Relaxed point defects in Nd2AlN3 (C2/c)

Each is one defect in a periodic cell, named by the atoms that it adds and removes. Nearby atoms may have rearranged, and its site needn't be the most stable one. Unless it was free, the lattice is the bulk crystal's, which may come from another functional.

One N vacancy (Al16N47Nd32), relaxed in r2SCAN:
95
Lattice="-11.1396 0 -0.0055 0.6619 0 11.7301 16.7094 10.7089 0.0082" pbc="T T T"
N -4.02 4.289 0.369
N 4.345 9.64 0.381
N 9.92 9.65 0.384
N 1.387 4.277 0.476
Nd -1.377 4.214 0.811
Nd 4.185 4.209 0.904
Nd 6.976 9.546 0.881
Nd 12.543 9.587 0.888
N -7.27 1.865 1.523
N -1.651 1.874 1.546
N 6.686 7.207 1.55
N 1.128 7.259 1.533
Nd -4.09 2.227 1.748
Nd 1.474 2.153 1.713
Nd 4.235 7.584 1.749
Nd 9.815 7.584 1.739
Al -6.935 0.019 1.925
Al -1.362 0.011 1.928
Al 7.007 5.362 1.927
Al 1.366 5.425 1.969
N -5.404 0.063 2.93
N 5.735 4.404 2.935
N -2.566 5.307 2.899
N 8.522 9.753 2.935
N 14.089 9.753 2.941
N 5.735 10.705 2.935
N 2.897 5.307 2.966
Al -9.447 0.011 3.931
Al -3.874 0.019 3.935
Al -1.035 5.425 3.896
Al 4.464 5.362 3.943
Nd -6.719 2.227 4.112
Nd 1.656 7.584 4.132
Nd 7.236 7.584 4.122
Nd -1.144 2.153 4.152
N -3.539 1.865 4.337
N 1.982 1.874 4.319
N 4.785 7.207 4.321
N 10.343 7.259 4.338
Nd -3.854 4.209 4.961
Nd 4.495 9.546 4.989
Nd 10.067 9.587 4.988
Nd 1.708 4.214 5.054
N -1.056 4.277 5.389
N 4.351 4.289 5.496
N 7.125 9.64 5.489
N 12.69 9.65 5.492
N -6.487 1.068 6.239
N 7.485 6.396 6.231
N -0.905 1.047 6.253
N 1.889 6.415 6.257
Nd -3.833 1.14 6.749
Nd 10.091 6.51 6.738
Nd 1.729 1.127 6.754
Nd 4.503 6.489 6.754
N -4.137 3.49 7.385
N 1.424 3.495 7.433
N 4.193 8.839 7.409
N 9.772 8.851 7.41
Nd -0.995 3.135 7.615
Nd 4.575 3.128 7.617
Nd 7.356 8.475 7.622
Nd 12.917 8.493 7.629
Al 7.318 5.334 7.788
Al 1.743 5.354 7.82
Al 10.098 10.699 7.801
Al 15.667 10.683 7.809
N -7.864 0.972 8.793
N -2.283 0.972 8.797
N -2.279 5.326 8.772
N 3.272 5.326 8.823
N 6.066 6.312 8.8
N 0.496 6.352 8.798
N 6.066 10.658 8.8
N 11.636 10.696 8.803
Al 4.814 5.334 9.813
Al -0.75 5.354 9.775
Al 7.605 10.683 9.797
Al 13.174 10.699 9.806
Nd -3.582 3.128 9.978
Nd 1.987 3.135 9.98
Nd 4.776 8.475 9.979
Nd 10.355 8.493 9.977
N -0.431 3.495 10.162
N 5.13 3.49 10.21
N 7.939 8.839 10.192
N 13.5 8.851 10.196
Nd -6.314 1.14 10.841
Nd -0.736 1.127 10.841
Nd 7.629 6.489 10.846
Nd 2.041 6.51 10.863
N 1.898 1.047 11.343
N 10.243 6.415 11.343
N -3.659 1.068 11.35
N 4.647 6.396 11.369
